Relaxed point defects in ZrSe6In4 (P-3m1)

Each is one defect in a periodic cell, named by the atoms that it adds and removes. Nearby atoms may have rearranged, and its site needn't be the most stable one. Unless it was free, the lattice is the bulk crystal's, which may come from another functional.

One interstitial Zr atom (In28Se42Zr8, charge +4), relaxed in r2SCAN+rVV10:
78
Lattice="7.8835 6.8273 0 9.8544 -3.4136 0 -3.9417 0 -23.1877" pbc="T T T"
Se 1.979 -1.145 -21.715
Se 5.921 -1.148 -21.714
Se 0.012 2.269 -21.718
Se 3.952 2.265 -21.715
Se 7.894 2.266 -21.717
Se 11.837 2.267 -21.717
Se 5.925 5.68 -21.717
Se 7.898 -2.251 -18.7
Se 3.952 -2.248 -18.681
Se 3.953 4.561 -18.671
Se 1.984 1.16 -18.621
Se 5.921 1.185 -18.626
Se 9.836 1.151 -18.64
Se 7.924 4.56 -18.633
In 2.01 -1.128 -17.361
In 5.931 -1.124 -17.428
In -0.014 2.279 -17.382
In 3.947 2.314 -17.35
In 11.834 2.296 -17.435
In 5.928 5.715 -17.434
In 7.893 2.295 -17.311
In 1.866 -1.062 -14.555
In 9.964 -1.06 -14.574
In 5.948 -1.047 -14.63
In 11.752 2.246 -14.64
In 5.997 5.668 -14.634
In 3.944 2.154 -14.548
In 7.885 2.292 -14.526
Se 7.848 -2.287 -13.176
Se 5.918 1.148 -13.163
Se 9.86 1.155 -13.171
Se 11.882 4.54 -13.208
Se 3.952 4.623 -13.218
Se 7.884 4.566 -13.162
Se 1.959 1.156 -13.131
Zr 13.784 3.419 -11.627
Se 1.968 -1.152 -10.089
Se 9.838 -1.16 -10.085
Se 3.929 2.266 -10.091
Se 7.88 2.255 -10.128
Se 11.856 2.286 -10.073
Se 5.894 -1.207 -10.032
Se 5.847 5.695 -10.047
In 1.961 1.125 -8.727
In 9.734 1.059 -8.695
In 5.9 1.264 -8.697
In 7.981 4.475 -8.705
In 7.947 -2.261 -8.615
In 3.908 4.457 -8.622
In 11.734 4.573 -8.613
In 1.957 1.117 -5.94
In 5.902 1.095 -5.893
In 9.86 1.13 -5.891
In 7.843 4.543 -5.9
In 7.872 -2.297 -5.818
In 13.779 1.12 -5.822
In 11.807 4.525 -5.812
Se 5.899 -1.153 -4.573
Se 9.869 -1.148 -4.616
Se 3.928 2.225 -4.621
Se 11.802 2.243 -4.563
Se 7.87 2.256 -4.639
Se 5.904 5.661 -4.571
Se 9.808 5.68 -4.619
Se 7.9 -2.275 -1.533
Se 1.987 1.138 -1.536
Se 5.931 1.138 -1.532
Se 9.87 1.137 -1.531
Se 13.812 1.138 -1.528
Se 7.901 4.553 -1.534
Se 11.84 4.552 -1.53
Zr 0.015 -0.003 -0.033
Zr 3.954 -0.001 -0.033
Zr 7.896 -0.005 -0.028
Zr 11.837 -0.007 -0.03
Zr 5.93 3.41 -0.032
Zr 9.866 3.407 -0.029
Zr 13.809 3.411 -0.027

One interstitial Zr atom (In28Se42Zr8, charge +3, atomic moments summing to 0.7 μB), loosely relaxed in r2SCAN+rVV10:
78
Lattice="7.8835 6.8273 0 9.8544 -3.4136 0 -3.9417 0 -23.1877" pbc="T T T"
Se 5.885 -1.166 -21.688
Se 1.955 -1.145 -21.701
Se 0.012 2.282 -21.705
Se 3.944 2.251 -21.689
Se 7.891 2.264 -21.73
Se 11.846 2.289 -21.689
Se 5.884 5.661 -21.695
Zr 13.805 3.405 -20.214
Se 1.962 1.145 -18.667
Se 3.988 -2.297 -18.56
Se 7.861 -2.297 -18.59
Se 5.926 1.124 -18.638
Se 9.861 1.155 -18.637
Se 7.868 4.548 -18.636
Se 3.936 4.605 -18.546
In 1.87 -1.088 -17.266
In 3.951 2.151 -17.267
In 0.102 2.348 -17.251
In 7.885 2.273 -17.275
In 5.938 -1.069 -17.17
In 11.747 2.248 -17.153
In 5.984 5.655 -17.162
In 1.987 -1.146 -14.464
In 3.938 2.3 -14.467
In 7.879 2.278 -14.487
In 5.918 -1.134 -14.38
In 9.835 -1.143 -14.449
In 11.815 2.273 -14.368
In 5.915 5.693 -14.371
Se 1.971 1.142 -13.2
Se 9.818 1.129 -13.155
Se 5.902 1.175 -13.171
Se 7.912 4.544 -13.165
Se 7.895 -2.262 -13.118
Se 3.941 4.54 -13.128
Se 11.814 4.568 -13.131
Se 1.973 -1.146 -10.019
Se 5.916 -1.146 -10.021
Se 9.859 -1.148 -10.02
Se 3.943 2.267 -10.019
Se 7.886 2.266 -10.019
Se 11.827 2.268 -10.018
Se 5.914 5.679 -10.017
In 7.887 -2.279 -8.705
In 1.973 1.133 -8.704
In 5.913 1.134 -8.707
In 9.855 1.132 -8.704
In 3.942 4.546 -8.702
In 7.886 4.546 -8.705
In 11.827 4.549 -8.705
In 7.881 -2.278 -5.92
In 1.97 1.135 -5.92
In 5.909 1.137 -5.922
In 9.857 1.134 -5.919
In 13.792 1.137 -5.917
In 7.883 4.544 -5.92
In 11.821 4.544 -5.921
Se 5.907 -1.144 -4.604
Se 9.854 -1.146 -4.601
Se 3.939 2.27 -4.598
Se 7.882 2.265 -4.602
Se 11.824 2.269 -4.593
Se 5.913 5.681 -4.604
Se 9.854 5.681 -4.602
Se 7.835 -2.266 -1.57
Se 7.874 4.497 -1.566
Se 5.913 1.131 -1.526
Se 9.85 1.073 -1.51
Se 2.002 1.166 -1.538
Se 13.87 1.17 -1.501
Se 11.761 4.589 -1.501
Zr -0.005 -0.003 -0.2
Zr 11.96 0.061 -0.097
Zr 9.823 3.289 -0.065
Zr 13.692 3.513 -0.086
Zr 7.839 -0.037 -0.041
Zr 3.959 0.072 -0.041
Zr 5.984 3.355 -0.03

One interstitial Zr atom (In28Se42Zr8, charge +1, atomic moments summing to 0.6 μB), loosely relaxed in r2SCAN+rVV10:
78
Lattice="7.8835 6.8273 0 9.8544 -3.4136 0 -3.9417 0 -23.1877" pbc="T T T"
Se 1.962 -1.137 -21.674
Se 5.88 -1.112 -21.657
Se 7.91 2.247 -21.695
Se 0.012 2.275 -21.667
Se 3.948 2.261 -21.667
Se 11.792 2.27 -21.651
Se 5.928 5.636 -21.664
Zr 13.811 3.413 -20.343
Se 1.967 1.144 -18.675
Se 5.936 1.113 -18.632
Se 9.864 1.169 -18.632
Se 7.856 4.548 -18.631
Se 3.991 -2.299 -18.528
Se 7.845 -2.306 -18.534
Se 3.941 4.613 -18.518
In 1.893 -1.099 -17.307
In 3.955 2.182 -17.311
In 0.078 2.333 -17.3
In 7.886 2.276 -17.286
In 5.924 -1.077 -17.17
In 11.762 2.25 -17.168
In 5.976 5.653 -17.162
In 1.988 -1.147 -14.508
In 9.839 -1.142 -14.503
In 3.943 2.297 -14.514
In 7.88 2.278 -14.499
In 5.917 -1.123 -14.398
In 11.813 2.272 -14.398
In 5.928 5.687 -14.39
Se 1.972 1.144 -13.231
Se 9.821 1.119 -13.168
Se 5.898 1.186 -13.171
Se 7.928 4.543 -13.166
Se 7.904 -2.256 -13.138
Se 3.941 4.534 -13.147
Se 11.81 4.569 -13.146
Se 1.971 -1.143 -10.024
Se 5.916 -1.146 -10.026
Se 9.86 -1.148 -10.021
Se 3.941 2.266 -10.025
Se 7.886 2.268 -10.023
Se 11.826 2.268 -10.025
Se 5.917 5.681 -10.022
In 7.886 -2.279 -8.7
In 1.974 1.133 -8.696
In 5.912 1.135 -8.704
In 9.855 1.132 -8.701
In 3.942 4.547 -8.702
In 7.887 4.547 -8.698
In 11.825 4.55 -8.704
In 7.881 -2.28 -5.916
In 1.97 1.134 -5.915
In 5.908 1.135 -5.923
In 9.858 1.13 -5.919
In 13.794 1.137 -5.92
In 7.885 4.549 -5.916
In 11.817 4.547 -5.922
Se 5.904 -1.146 -4.618
Se 9.855 -1.147 -4.607
Se 3.941 2.273 -4.611
Se 7.885 2.264 -4.618
Se 11.825 2.269 -4.607
Se 5.912 5.68 -4.611
Se 9.854 5.682 -4.605
Se 7.817 -2.274 -1.558
Se 7.879 4.477 -1.55
Se 5.901 1.139 -1.525
Se 9.841 1.089 -1.497
Se 1.995 1.156 -1.507
Se 13.832 1.156 -1.497
Se 11.775 4.581 -1.491
Zr 11.944 0.043 -0.07
Zr 13.72 3.502 -0.054
Zr 7.851 6.806 -0.091
Zr 7.843 -0.042 -0.028
Zr 3.966 0.082 -0.027
Zr 9.829 3.32 -0.042
Zr 5.987 3.377 0

One interstitial Se atom (In28Se43Zr7, charge +2), relaxed in r2SCAN+rVV10:
78
Lattice="7.8835 6.8273 0 9.8544 -3.4136 0 -3.9417 0 -23.1877" pbc="T T T"
Se 0.046 2.291 -21.792
Se 11.834 2.269 -21.753
Se 1.968 -1.132 -21.732
Se 5.919 -1.136 -21.743
Se 3.95 2.275 -21.738
Se 7.894 2.27 -21.727
Se 5.929 5.683 -21.732
Se -1.709 1.296 -19.171
Se 3.746 -2.393 -18.747
Se 3.717 4.459 -18.738
Se 1.944 1.149 -18.612
Se 9.776 1.126 -18.633
Se 5.846 1.17 -18.598
Se 7.89 4.525 -18.509
In 5.963 -1.346 -18.057
In 5.745 5.844 -18.07
In 1.991 -1.083 -17.264
In 7.846 2.2 -17.257
In 11.73 2.248 -17.277
In -0.061 2.26 -17.304
In 3.877 2.274 -17.263
Se 6.682 -2.938 -15.856
In 9.788 -1.151 -14.495
In 1.981 -1.077 -14.503
In 7.838 2.199 -14.518
In 11.726 2.248 -14.523
In 3.871 2.273 -14.506
In 5.946 -1.33 -13.57
In 5.738 5.834 -13.619
Se 7.894 4.519 -13.252
Se 9.771 1.125 -13.156
Se 1.933 1.153 -13.163
Se 5.842 1.202 -13.144
Se 11.599 4.415 -13.017
Se 3.69 4.453 -13.026
Se 8.179 -2.106 -12.58
Se 5.917 -1.154 -9.981
Se 1.982 -1.137 -9.998
Se 3.962 2.246 -9.995
Se 7.916 2.255 -10.019
Se 11.835 2.26 -9.976
Se 5.92 5.659 -9.987
Se 9.919 -1.133 -9.908
In 7.91 -2.287 -8.666
In 5.947 1.149 -8.675
In 3.942 4.52 -8.664
In 7.915 4.524 -8.683
In 11.817 4.539 -8.661
In 2.027 1.11 -8.623
In 9.866 1.16 -8.629
In 7.886 -2.297 -5.889
In 1.998 1.117 -5.854
In 5.928 1.13 -5.894
In 9.867 1.141 -5.859
In 13.809 1.121 -5.887
In 7.895 4.538 -5.901
In 11.834 4.538 -5.884
Se 9.861 -1.158 -4.593
Se 5.925 -1.149 -4.592
Se 3.969 2.264 -4.572
Se 7.887 2.269 -4.577
Se 11.852 2.263 -4.573
Se 5.929 5.668 -4.589
Se 9.861 5.657 -4.575
Se 5.934 1.143 -1.563
Se 13.818 1.163 -1.557
Se 7.928 4.567 -1.559
Se 7.899 -2.264 -1.536
Se 1.981 1.145 -1.547
Se 9.867 1.14 -1.54
Se 11.836 4.555 -1.546
Zr 0.003 0.005 -0.066
Zr 3.963 0.012 -0.085
Zr 7.88 0.015 -0.056
Zr 11.857 0.023 -0.083
Zr 5.95 3.435 -0.101
Zr 9.872 3.407 -0.05
Zr 13.801 3.434 -0.051

One interstitial Se atom (In28Se43Zr7, charge -2), loosely relaxed in r2SCAN+rVV10:
78
Lattice="7.8835 6.8273 0 9.8544 -3.4136 0 -3.9417 0 -23.1877" pbc="T T T"
Zr 6.055 -3.317 -22.964
Zr 7.903 -0.162 -22.969
Zr -0.146 0.073 -22.96
Se 3.938 2.267 -22.087
Se 1.985 -1.14 -21.843
Se 5.466 -0.851 -21.838
Se 7.898 2.254 -21.811
Se 11.828 2.281 -21.846
Se 0.494 2.516 -21.819
Se 5.913 5.168 -21.812
Se -1.961 1.161 -21.305
Se 3.94 -2.241 -18.57
Se 5.906 1.141 -18.572
Se 9.849 1.141 -18.58
Se 1.951 1.155 -18.569
Se 3.938 4.574 -18.58
Se 7.858 4.573 -18.57
Se 7.865 -2.255 -18.179
In 1.952 -1.128 -17.267
In 3.936 2.289 -17.276
In 7.883 2.282 -17.276
In 11.817 2.297 -17.282
In 0.088 2.347 -17.156
In 5.896 5.591 -17.155
In 5.801 -1.064 -17.141
In 1.95 -1.13 -14.471
In 3.935 2.292 -14.474
In 7.879 2.293 -14.477
In 11.812 2.297 -14.484
In 5.856 -1.087 -14.381
In 9.894 -1.096 -14.394
In 5.892 5.652 -14.394
Se 7.876 -2.255 -13.16
Se 1.996 1.131 -13.112
Se 5.909 1.206 -13.103
Se 9.845 1.194 -13.112
Se 3.885 4.555 -13.11
Se 7.892 4.554 -13.106
Se 11.78 4.552 -13.109
Se 1.974 -1.158 -10
Se 5.924 -1.155 -10.01
Se 9.862 -1.154 -10.008
Se 7.892 2.25 -9.98
Se 3.953 2.253 -9.996
Se 11.826 2.253 -9.994
Se 5.92 5.668 -10.007
In 7.892 -2.291 -8.68
In 1.975 1.124 -8.676
In 5.915 1.115 -8.662
In 9.863 1.113 -8.656
In 3.949 4.537 -8.676
In 7.887 4.538 -8.67
In 11.835 4.54 -8.681
In 7.889 -2.3 -5.902
In 1.971 1.118 -5.902
In 5.903 1.114 -5.883
In 9.865 1.109 -5.879
In 13.795 1.117 -5.903
In 7.893 4.538 -5.894
In 11.832 4.536 -5.908
Se 5.923 -1.17 -4.604
Se 9.859 -1.175 -4.597
Se 3.932 2.258 -4.601
Se 7.885 2.254 -4.607
Se 11.834 2.264 -4.607
Se 5.913 5.66 -4.61
Se 9.869 5.669 -4.606
Se 9.962 0.952 -1.715
Se 5.701 1.169 -1.703
Se 8.017 4.739 -1.704
Se 7.927 -2.361 -1.634
Se 13.691 1.146 -1.625
Se 11.865 4.638 -1.607
Se 1.981 1.134 -1.542
Zr 7.76 0.016 -0.471
Zr 9.828 3.292 -0.421
Zr 5.989 3.528 -0.434
Zr 13.758 3.428 -0.148

One interstitial Se atom (In28Se43Zr7, charge -1, atomic moments summing to 0.7 μB), loosely relaxed in r2SCAN+rVV10:
78
Lattice="7.8835 6.8273 0 9.8544 -3.4136 0 -3.9417 0 -23.1877" pbc="T T T"
Zr 7.908 -0.096 -23.056
Zr 6.045 -3.299 -23.004
Zr -0.155 0.078 -22.998
Se 3.917 2.242 -22.059
Se 1.992 -1.142 -21.864
Se 11.832 2.24 -21.862
Se 5.464 -0.936 -21.827
Se 7.891 2.26 -21.804
Se 0.494 2.437 -21.818
Se 5.896 5.254 -21.798
Se -1.933 1.395 -21.297
Se 3.931 -2.252 -18.536
Se 1.946 1.145 -18.539
Se 5.902 1.129 -18.543
Se 9.848 1.129 -18.548
Se 3.934 4.562 -18.545
Se 7.855 4.561 -18.536
Se 7.859 -2.285 -18.149
In 1.945 -1.135 -17.228
In 3.93 2.276 -17.242
In 7.88 2.269 -17.241
In 11.816 2.286 -17.244
In 5.8 -1.077 -17.112
In 0.078 2.332 -17.125
In 5.892 5.567 -17.11
In 11.813 2.294 -14.45
In 1.947 -1.134 -14.437
In 5.858 -1.092 -14.354
In 9.887 -1.103 -14.365
In 3.931 2.287 -14.444
In 7.878 2.29 -14.446
In 5.893 5.646 -14.354
Se 7.872 -2.26 -13.134
Se 1.992 1.129 -13.089
Se 5.907 1.202 -13.084
Se 9.843 1.188 -13.092
Se 3.883 4.549 -13.084
Se 7.892 4.547 -13.077
Se 11.781 4.551 -13.089
Se 1.973 -1.159 -10.019
Se 5.921 -1.153 -10.03
Se 9.86 -1.154 -10.027
Se 3.955 2.254 -10.012
Se 7.889 2.252 -10.003
Se 11.829 2.255 -10.014
Se 5.919 5.668 -10.025
In 7.889 -2.291 -8.711
In 1.974 1.123 -8.707
In 5.917 1.115 -8.688
In 9.861 1.118 -8.692
In 3.948 4.538 -8.7
In 7.886 4.537 -8.697
In 11.834 4.541 -8.71
In 7.89 -2.297 -5.938
In 1.974 1.12 -5.938
In 5.911 1.118 -5.916
In 9.864 1.115 -5.919
In 13.799 1.124 -5.93
In 7.897 4.538 -5.926
In 11.834 4.537 -5.941
Se 5.923 -1.168 -4.633
Se 9.862 -1.171 -4.633
Se 3.935 2.26 -4.634
Se 7.89 2.257 -4.628
Se 11.832 2.266 -4.634
Se 5.921 5.665 -4.636
Se 9.872 5.673 -4.634
Se 9.94 0.975 -1.693
Se 5.698 1.164 -1.71
Se 8.03 4.715 -1.697
Se 7.932 -2.363 -1.63
Se 1.982 1.118 -1.561
Se 13.713 1.131 -1.629
Se 11.846 4.629 -1.598
Zr 7.709 0.045 -0.471
Zr 9.882 3.279 -0.353
Zr 6.044 3.572 -0.436
Zr 13.782 3.441 -0.178

In in place of one Zr atom (In29Se42Zr6, charge +1), loosely relaxed in r2SCAN+rVV10:
77
Lattice="7.8835 6.8273 0 9.8544 -3.4136 0 -3.9417 0 -23.1877" pbc="T T T"
Zr 5.912 3.431 -23.181
Zr 9.898 3.411 -23.165
In 3.941 6.819 -23.176
Zr 1.98 3.392 -23.137
Se 1.97 -1.135 -21.69
Se 5.916 -1.093 -21.695
Se 3.934 2.246 -21.673
Se -0.02 2.258 -21.708
Se 7.864 2.251 -21.72
Se 11.781 2.252 -21.654
Se 5.987 5.641 -21.657
Se 3.932 -2.258 -18.708
Se 7.867 -2.261 -18.708
Se 9.837 1.149 -18.697
Se 1.958 1.153 -18.697
Se 5.896 1.156 -18.698
Se 3.93 4.564 -18.703
Se 7.879 4.564 -18.696
In 1.965 -1.131 -17.385
In 5.899 -1.128 -17.392
In -0.019 2.28 -17.389
In 3.927 2.289 -17.385
In 7.868 2.283 -17.385
In 11.815 2.288 -17.399
In 5.902 5.699 -17.396
In 1.957 -1.143 -14.597
In 5.899 -1.142 -14.602
In 9.841 -1.143 -14.602
In 3.928 2.27 -14.598
In 7.872 2.27 -14.6
In 11.811 2.272 -14.611
In 5.9 5.687 -14.608
Se 7.87 -2.276 -13.29
Se 1.956 1.138 -13.286
Se 5.9 1.138 -13.288
Se 9.844 1.138 -13.292
Se 11.813 4.549 -13.291
Se 3.927 4.554 -13.295
Se 7.866 4.552 -13.289
Se 1.984 -1.136 -9.9
Se 5.93 -1.138 -9.904
Se 9.869 -1.141 -9.897
Se 3.952 2.275 -9.898
Se 7.896 2.276 -9.904
Se 11.839 2.276 -9.905
Se 5.926 5.69 -9.901
In 7.896 -2.272 -8.584
In 1.984 1.141 -8.58
In 5.926 1.143 -8.592
In 9.868 1.143 -8.593
In 3.954 4.558 -8.59
In 7.896 4.555 -8.589
In 11.84 4.556 -8.594
In 7.894 -2.286 -5.795
In 1.98 1.126 -5.792
In 5.926 1.131 -5.806
In 9.868 1.125 -5.806
In 13.814 1.132 -5.802
In 7.896 4.541 -5.8
In 11.831 4.545 -5.806
Se 5.917 -1.151 -4.494
Se 9.865 -1.151 -4.487
Se 3.957 2.264 -4.493
Se 7.898 2.257 -4.492
Se 11.838 2.261 -4.494
Se 5.928 5.674 -4.482
Se 9.863 5.672 -4.483
Se 7.801 -2.239 -1.524
Se 2.004 1.147 -1.527
Se 13.807 1.145 -1.47
Se 5.922 1.151 -1.466
Se 9.853 1.153 -1.505
Se 7.868 4.502 -1.483
Se 11.813 4.54 -1.489
Zr 3.891 -0.011 -0.018
Zr 7.871 -0.035 -0.001
Zr 11.809 0.001 -0.043

In in place of one Zr atom (In29Se42Zr6, charge -1), loosely relaxed in r2SCAN+rVV10:
77
Lattice="7.8835 6.8273 0 9.8544 -3.4136 0 -3.9417 0 -23.1877" pbc="T T T"
Zr 3.939 -0.036 -23.18
Zr 9.88 3.402 -23.17
In 13.789 3.41 -23.18
Zr 1.983 3.415 -23.135
Se 1.961 -1.139 -21.692
Se 5.93 -1.091 -21.676
Se -0.017 2.249 -21.695
Se 7.855 2.249 -21.717
Se 3.934 2.253 -21.673
Se 5.972 5.646 -21.654
Se 11.784 2.247 -21.635
Se 3.941 -2.267 -18.594
Se 7.88 -2.268 -18.598
Se 1.966 1.146 -18.586
Se 5.909 1.146 -18.588
Se 9.85 1.139 -18.588
Se 3.94 4.558 -18.591
Se 7.885 4.556 -18.588
In 1.973 -1.136 -17.282
In 5.912 -1.135 -17.287
In -0.007 2.275 -17.28
In 3.94 2.281 -17.281
In 7.881 2.276 -17.281
In 11.823 2.28 -17.288
In 5.913 5.695 -17.289
In 1.968 -1.136 -14.5
In 5.911 -1.134 -14.503
In 9.853 -1.135 -14.497
In 3.94 2.28 -14.499
In 7.881 2.28 -14.499
In 11.823 2.278 -14.504
In 5.911 5.691 -14.504
Se 7.879 -2.27 -13.181
Se 1.969 1.144 -13.177
Se 5.909 1.145 -13.178
Se 9.852 1.147 -13.178
Se 3.939 4.56 -13.179
Se 7.879 4.558 -13.177
Se 11.822 4.558 -13.181
Se 1.973 -1.145 -10.006
Se 5.918 -1.146 -10.011
Se 9.857 -1.148 -10.008
Se 3.945 2.267 -10.009
Se 7.887 2.269 -10.009
Se 11.828 2.269 -10.01
Se 5.917 5.684 -10.008
In 7.885 -2.278 -8.683
In 1.974 1.135 -8.684
In 5.915 1.133 -8.689
In 9.857 1.133 -8.689
In 3.944 4.549 -8.689
In 7.884 4.548 -8.684
In 11.829 4.549 -8.688
In 7.883 -2.282 -5.899
In 1.973 1.133 -5.9
In 5.913 1.136 -5.907
In 9.856 1.132 -5.907
In 13.802 1.136 -5.907
In 7.885 4.548 -5.901
In 11.822 4.548 -5.905
Se 5.91 -1.143 -4.6
Se 9.857 -1.145 -4.597
Se 3.946 2.272 -4.598
Se 7.886 2.266 -4.6
Se 11.829 2.267 -4.601
Se 5.916 5.68 -4.592
Se 9.855 5.681 -4.593
Se 1.999 1.151 -1.556
Se 7.815 -2.251 -1.526
Se 5.926 1.14 -1.469
Se 13.804 1.145 -1.495
Se 9.858 1.151 -1.519
Se 7.86 4.489 -1.509
Se 11.829 4.536 -1.506
Zr 11.803 -0.002 -0.06
Zr 3.894 0.018 -0.025
Zr 9.856 3.45 -0.007

In in place of one Zr atom (In29Se42Zr6, charge -2, atomic moments summing to 0.6 μB), relaxed in r2SCAN+rVV10:
77
Lattice="7.8835 6.8273 0 9.8544 -3.4136 0 -3.9417 0 -23.1877" pbc="T T T"
Zr 1.983 3.386 -23.157
Zr 9.877 3.378 -23.16
Se 1.971 -1.136 -21.673
Se 5.912 -1.059 -21.694
Se -0.025 2.255 -21.668
Se 3.941 2.281 -21.653
Se 7.88 2.268 -21.658
Se 5.99 5.634 -21.674
Se 11.756 2.212 -21.648
Se 3.927 -2.259 -18.66
Se 7.87 -2.259 -18.661
Se 5.898 1.159 -18.653
Se 3.933 4.57 -18.661
Se 7.872 4.564 -18.653
Se 1.958 1.156 -18.648
Se 9.835 1.157 -18.65
In 1.961 -1.127 -17.353
In 5.9 -1.126 -17.358
In -0.017 2.289 -17.352
In 3.931 2.296 -17.351
In 11.817 2.289 -17.358
In 5.903 5.705 -17.356
In 7.868 2.288 -17.343
In 1.961 -1.123 -14.562
In 5.898 -1.126 -14.565
In 9.834 -1.126 -14.562
In 3.925 2.293 -14.561
In 7.87 2.289 -14.554
In 11.809 2.291 -14.565
In 5.896 5.707 -14.564
Se 7.864 -2.257 -13.223
Se 1.952 1.159 -13.227
Se 5.894 1.154 -13.227
Se 9.842 1.153 -13.224
Se 3.924 4.574 -13.227
Se 7.868 4.575 -13.229
Se 11.811 4.569 -13.226
Se 1.983 -1.158 -9.962
Se 5.925 -1.163 -9.96
Se 9.87 -1.163 -9.96
Se 3.952 2.257 -9.965
Se 7.9 2.256 -9.962
Se 11.842 2.252 -9.961
Se 5.93 5.667 -9.963
In 7.897 -2.295 -8.624
In 1.985 1.12 -8.622
In 5.924 1.122 -8.634
In 9.868 1.118 -8.628
In 3.959 4.535 -8.626
In 7.897 4.536 -8.623
In 11.833 4.534 -8.626
In 7.89 -2.295 -5.832
In 1.976 1.121 -5.83
In 5.925 1.123 -5.845
In 9.863 1.115 -5.838
In 13.81 1.123 -5.836
In 7.893 4.537 -5.83
In 11.833 4.538 -5.835
Se 5.922 -1.154 -4.535
Se 9.86 -1.159 -4.528
Se 3.958 2.254 -4.539
Se 7.896 2.252 -4.535
Se 11.835 2.254 -4.539
Se 5.924 5.669 -4.526
Se 9.866 5.668 -4.528
Se 7.802 -2.225 -1.515
Se 5.912 1.142 -1.529
Se 9.851 1.127 -1.535
Se 2.037 1.198 -1.54
Se 13.818 1.153 -1.52
Se 7.88 4.468 -1.494
Se 11.821 4.544 -1.514
Zr 3.915 0.03 -0.028
Zr 7.852 -0.004 -0.001
Zr 11.809 0.023 -0.031
Zr 9.881 3.41 0
In 7.882 6.825 0

In in place of one Se atom (In29Se41Zr7, charge +1), relaxed in r2SCAN+rVV10:
77
Lattice="7.8835 6.8273 0 9.8544 -3.4136 0 -3.9417 0 -23.1877" pbc="T T T"
Se 1.986 -1.13 -21.703
Se 5.924 -1.128 -21.712
Se 0.02 2.287 -21.714
Se 3.957 2.285 -21.701
Se 7.899 2.285 -21.705
Se 11.843 2.284 -21.703
Se 5.929 5.694 -21.714
Se 7.857 -2.28 -18.843
Se 3.893 -2.293 -18.692
Se 1.913 1.131 -18.719
Se 5.885 1.145 -18.683
Se 9.76 1.149 -18.695
Se 3.902 4.538 -18.659
Se 7.844 4.546 -18.671
In 5.919 -1.178 -17.463
In 1.937 -1.137 -17.394
In 3.883 2.233 -17.406
In 11.75 2.244 -17.412
In -0.084 2.256 -17.442
In 5.88 5.755 -17.434
In 7.824 2.288 -17.323
In 6.255 -1.289 -14.687
In 9.509 -1.238 -14.638
In 1.923 -1.098 -14.613
In 3.84 2.13 -14.635
In 11.704 2.16 -14.647
In 5.935 6.034 -14.629
In 7.755 2.331 -14.527
Se 3.977 4.526 -13.458
Se 11.913 4.536 -13.456
Se 5.833 0.972 -13.313
Se 9.722 1.054 -13.275
Se 1.739 1.186 -13.297
Se 7.807 4.673 -13.261
In 14.204 3.555 -11.815
Se 2.074 -1.116 -9.961
Se 9.916 -1.13 -9.956
Se 4.016 2.325 -9.967
Se 7.979 2.311 -9.957
Se 11.926 2.317 -9.932
Se 6.01 -1.062 -9.814
Se 6.047 5.687 -9.748
In 9.914 1.14 -8.624
In 2.055 1.165 -8.636
In 5.987 1.291 -8.573
In 11.879 4.592 -8.567
In 8.012 -2.207 -8.499
In 3.985 4.541 -8.55
In 8.096 4.521 -8.535
In 2.046 1.17 -5.842
In 5.985 1.196 -5.79
In 9.929 1.174 -5.827
In 13.854 1.167 -5.78
In 7.992 4.576 -5.763
In 11.886 4.589 -5.792
In 7.969 -2.231 -5.74
Se 5.973 -1.092 -4.503
Se 9.964 -1.093 -4.5
Se 3.997 2.299 -4.498
Se 7.972 2.29 -4.485
Se 11.883 2.31 -4.5
Se 5.992 5.702 -4.502
Se 9.941 5.748 -4.482
Se 7.906 -2.256 -1.504
Se 1.995 1.158 -1.499
Se 5.938 1.16 -1.503
Se 9.876 1.156 -1.5
Se 13.82 1.158 -1.502
Se 7.909 4.57 -1.504
Se 11.851 4.569 -1.5
Zr 0.018 0.011 -0.012
Zr 3.964 0.013 -0.013
Zr 7.901 0.014 -0.007
Zr 11.845 0.014 -0.012
Zr 5.935 3.429 -0.009
Zr 9.875 3.424 -0.006
Zr 13.817 3.427 -0.005

In in place of one Se atom (In29Se41Zr7, charge +3), relaxed in r2SCAN+rVV10:
77
Lattice="7.8835 6.8273 0 9.8544 -3.4136 0 -3.9417 0 -23.1877" pbc="T T T"
Se 1.969 -1.149 -21.686
Se 5.904 -1.146 -21.684
Se -0.001 2.271 -21.687
Se 3.937 2.27 -21.678
Se 7.878 2.269 -21.681
Se 11.822 2.27 -21.682
Se 5.908 5.676 -21.69
Se 7.88 -2.291 -18.749
Se 3.926 -2.295 -18.586
Se 2.021 1.131 -18.604
Se 5.911 1.191 -18.557
Se 9.825 1.197 -18.599
Se 3.919 4.544 -18.56
Se 7.909 4.559 -18.55
In -0.024 2.266 -17.495
In 5.953 -1.153 -17.445
In 5.911 5.734 -17.389
In 1.995 -1.124 -17.254
In 11.808 2.268 -17.261
In 3.931 2.283 -17.229
In 7.879 2.293 -17.222
In 9.895 -1.089 -14.675
In 5.896 -1.142 -14.616
In 5.935 5.691 -14.557
In 2.015 -1.106 -14.469
In 11.814 2.248 -14.479
In 3.916 2.296 -14.438
In 7.844 2.289 -14.436
Se 5.882 1.045 -13.153
Se 9.809 1.054 -13.163
Se 1.847 1.191 -13.153
Se 11.905 4.536 -13.167
Se 3.987 4.616 -13.139
Se 7.89 4.628 -13.148
In 7.891 -2.322 -11.943
Se 2.035 -1.161 -10.124
Se 11.803 2.234 -10.127
Se 3.947 2.253 -10.119
Se 7.868 2.301 -10.14
Se 6.039 -1.206 -10.007
Se 9.761 -1.221 -10.012
Se 5.919 5.783 -9.998
In 2.022 1.081 -8.759
In 5.937 1.19 -8.762
In 9.805 1.17 -8.776
In 3.88 4.515 -8.765
In 11.832 4.478 -8.759
In 7.964 4.557 -8.768
In 7.896 -2.286 -8.413
In 1.959 1.13 -5.96
In 5.923 1.12 -5.961
In 9.855 1.119 -5.975
In 13.816 1.139 -5.969
In 11.838 4.545 -5.958
In 7.88 4.551 -5.964
In 7.894 -2.289 -5.649
Se 3.946 2.266 -4.696
Se 7.896 2.264 -4.682
Se 11.832 2.256 -4.689
Se 9.855 5.676 -4.677
Se 5.848 -1.113 -4.58
Se 9.933 -1.101 -4.578
Se 5.92 5.59 -4.574
Se 7.884 -2.271 -1.502
Se 1.976 1.14 -1.5
Se 5.915 1.144 -1.499
Se 9.855 1.139 -1.504
Se 13.796 1.134 -1.5
Se 7.889 4.553 -1.503
Se 11.824 4.55 -1.499
Zr 3.942 -0.003 -0.005
Zr 7.88 0.005 0
Zr 11.82 -0.001 -0.003
Zr 5.915 3.417 -0.004
Zr 9.853 3.404 -0.005
Zr 13.795 3.407 -0.004
Zr 7.884 6.823 -0.004
